Relaxed structures from a DFT study of Mo(NMe2)4 adsorbed on Si(100)-(2×1), with one H on each dimer atom

They can include metastable forms and reference structures, such as a clean host or a free molecule. Learned potentials proposed many of the starting structures, and made any amorphous part.

A slab (C8H48MoN4Si56), relaxed in r2SCAN+rVV10 with the first 32 atoms held:
117
Lattice="10.8715 0 0 0 10.8715 0 0 0 34" pbc="T T F"
H 0.806 0.806 5.006
H 6.239 0.804 5
H 1.912 1.912 5.006
H 7.35 1.914 5
H 3.524 3.524 5.006
H 8.957 3.522 5
H 4.63 4.63 5.006
H 10.068 4.632 5
H 0.804 6.239 5
H 6.242 6.242 5.006
H 7.348 7.348 5.006
H 1.914 7.35 5
H 3.522 8.957 5
H 8.959 8.959 5.006
H 4.632 10.068 5
H 10.066 10.066 5.006
Si 0 0 5.928
Si 5.436 0 5.928
Si 2.718 2.718 5.928
Si 8.154 2.718 5.928
Si 0 5.436 5.928
Si 5.436 5.436 5.928
Si 2.718 8.154 5.928
Si 8.154 8.154 5.928
Si 4.077 1.359 7.287
Si 9.513 1.359 7.287
Si 1.359 4.077 7.287
Si 6.795 4.077 7.287
Si 4.077 6.795 7.287
Si 9.513 6.795 7.287
Si 1.359 9.513 7.287
Si 6.795 9.513 7.287
Si 8.131 0.022 8.643
Si 5.458 2.697 8.643
Si 10.849 2.743 8.642
Si 8.177 5.414 8.642
Si 2.693 5.459 8.643
Si 0.024 8.13 8.642
Si 5.415 8.177 8.643
Si 2.741 10.848 8.641
Si 1.359 1.359 9.912
Si 4.074 4.078 9.918
Si 6.798 6.797 9.918
Si 9.514 9.51 9.917
Si 6.796 1.362 10.08
Si 9.513 4.08 10.082
Si 1.356 6.793 10.084
Si 4.077 9.512 10.08
Si 10.87 0.004 11.223
Si 2.717 2.712 11.228
Si 5.432 5.442 11.225
Si 8.162 8.149 11.234
Si 5.436 0.002 11.475
Si 8.155 2.722 11.479
Si 10.868 5.436 11.49
Si 2.716 8.153 11.478
Si 9.591 1.286 12.718
Si 4.002 1.433 12.721
Si 1.433 3.993 12.719
Si 6.715 4.159 12.711
Si 4.15 6.723 12.721
Si 9.437 6.87 12.745
Si 6.875 9.442 12.709
Si 1.281 9.592 12.711
Si 2.215 0.499 13.935
Si 0.513 2.201 13.939
Si 4.933 3.226 13.928
Si 3.226 4.921 13.921
Si 7.625 5.949 13.939
Si 5.94 7.664 13.927
Si 10.365 8.679 13.936
Si 8.658 10.372 13.931
H 2.593 0.101 15.326
H 0.129 2.568 15.336
H 5.322 2.855 15.323
H 2.832 5.274 15.317
H 7.953 5.559 15.342
H 5.58 8.07 15.319
H 10.759 8.342 15.336
H 8.278 10.749 15.327
H 0.683 5.682 16.027
H 3.083 7.558 15.951
H 10.157 4.617 16.303
H 4.906 5.824 16.423
H 9.978 6.371 16.453
C 10.662 5.534 16.64
H 3.086 3.35 16.665
H 1.999 1.998 17.045
C 2.89 7.538 17.035
H 1.836 7.778 17.192
C 2.802 2.636 17.441
C 4.605 5.9 17.479
H 3.503 8.328 17.489
H 3.668 1.99 17.639
N 3.195 6.229 17.589
H 5.243 6.666 17.942
H 4.806 4.938 17.954
N 0.145 5.471 18.048
N 2.392 3.339 18.645
H 9.327 4.307 18.593
Mo 1.955 5.224 18.683
H 9.126 6.056 18.776
C 9.847 5.232 18.878
H 1.125 1.776 19.323
C 1.948 2.413 19.675
H 10.136 5.16 19.928
H 2.769 1.748 19.979
H 0.639 7.367 20.253
N 2.068 5.854 20.512
H 1.611 2.961 20.556
H 3.626 4.556 21.043
C 1.407 7.066 20.967
H 2.114 7.899 21.088
C 3.125 5.448 21.423
H 3.878 6.238 21.558
H 0.922 6.904 21.941
H 2.716 5.213 22.416

A slab (C8H48MoN4Si56), relaxed in r2SCAN+rVV10 with the first 32 atoms held:
117
Lattice="10.8715 0 0 0 10.8715 0 0 0 34" pbc="T T F"
H 0.806 0.806 5.006
H 6.239 0.804 5
H 1.912 1.912 5.006
H 7.35 1.914 5
H 3.524 3.524 5.006
H 8.957 3.522 5
H 4.63 4.63 5.006
H 10.068 4.632 5
H 0.804 6.239 5
H 6.242 6.242 5.006
H 7.348 7.348 5.006
H 1.914 7.35 5
H 3.522 8.957 5
H 8.959 8.959 5.006
H 4.632 10.068 5
H 10.066 10.066 5.006
Si 0 0 5.928
Si 5.436 0 5.928
Si 2.718 2.718 5.928
Si 8.154 2.718 5.928
Si 0 5.436 5.928
Si 5.436 5.436 5.928
Si 2.718 8.154 5.928
Si 8.154 8.154 5.928
Si 4.077 1.359 7.287
Si 9.513 1.359 7.287
Si 1.359 4.077 7.287
Si 6.795 4.077 7.287
Si 4.077 6.795 7.287
Si 9.513 6.795 7.287
Si 1.359 9.513 7.287
Si 6.795 9.513 7.287
Si 8.124 0.03 8.628
Si 5.456 2.699 8.647
Si 10.85 2.747 8.639
Si 2.705 5.451 8.645
Si 0.037 8.117 8.644
Si 5.408 8.172 8.642
Si 8.169 5.419 8.655
Si 2.737 10.852 8.65
Si 1.368 1.386 9.924
Si 4.08 4.077 9.938
Si 6.757 6.778 9.938
Si 9.51 9.515 9.876
Si 6.796 1.36 10.075
Si 9.533 4.09 10.082
Si 1.382 6.78 10.092
Si 4.065 9.494 10.082
Si 10.858 0.008 11.186
Si 8.142 8.169 11.184
Si 2.728 2.731 11.273
Si 5.407 5.421 11.302
Si 8.165 2.732 11.455
Si 0.049 5.415 11.506
Si 2.747 8.11 11.515
Si 5.423 10.863 11.454
Si 9.449 6.899 12.647
Si 9.588 1.296 12.679
Si 4.027 1.425 12.722
Si 6.74 4.122 12.738
Si 6.856 9.438 12.68
Si 1.263 9.584 12.655
Si 1.501 4.009 12.824
Si 4.124 6.648 12.862
Si 2.216 0.46 13.887
Si 0.512 2.166 13.92
Si 4.945 3.209 13.947
Si 7.706 5.948 13.879
Si 5.987 7.642 13.922
Si 10.297 8.732 13.865
Si 8.612 10.413 13.879
Si 3.16 4.928 14.34
H 2.16 7.939 14.549
H 0.136 6.01 14.591
H 0.116 2.467 15.334
H 5.38 2.699 15.29
H 8.194 5.605 15.251
H 5.705 8.039 15.342
H 10.602 8.416 15.292
H 8.255 10.771 15.287
H 2.568 10.854 15.261
C 0.626 5.75 15.535
N 2.063 6.04 15.48
C 2.369 7.468 15.514
H 2.802 3.964 15.639
H 0.473 4.683 15.709
H 3.429 7.615 15.733
H 5.776 5.152 15.758
H 2.892 2.058 16.234
H 0.138 6.322 16.328
H 1.769 7.974 16.271
C 6.036 5.139 16.813
H 6.637 4.24 17.015
H 6.663 6.016 17.018
Mo 2.976 5.021 17.131
C 2.63 1.984 17.285
H 1.722 1.372 17.369
N 4.839 5.186 17.616
H 3.443 1.451 17.799
N 2.414 3.301 17.859
H 3.904 7.661 18.28
H 2.33 8.477 18.339
N 2.264 6.35 18.383
H 0.304 7.145 18.523
H 0.418 5.375 18.629
C 2.903 7.616 18.708
C 0.91 6.309 18.903
C 5.181 5.149 19.035
C 2.132 3.168 19.283
H 5.733 4.233 19.279
H 5.823 6.002 19.294
H 1.201 2.605 19.435
H 4.288 5.193 19.658
H 2.933 2.617 19.797
H 2.027 4.139 19.761
H 2.983 7.723 19.798
H 0.915 6.389 20
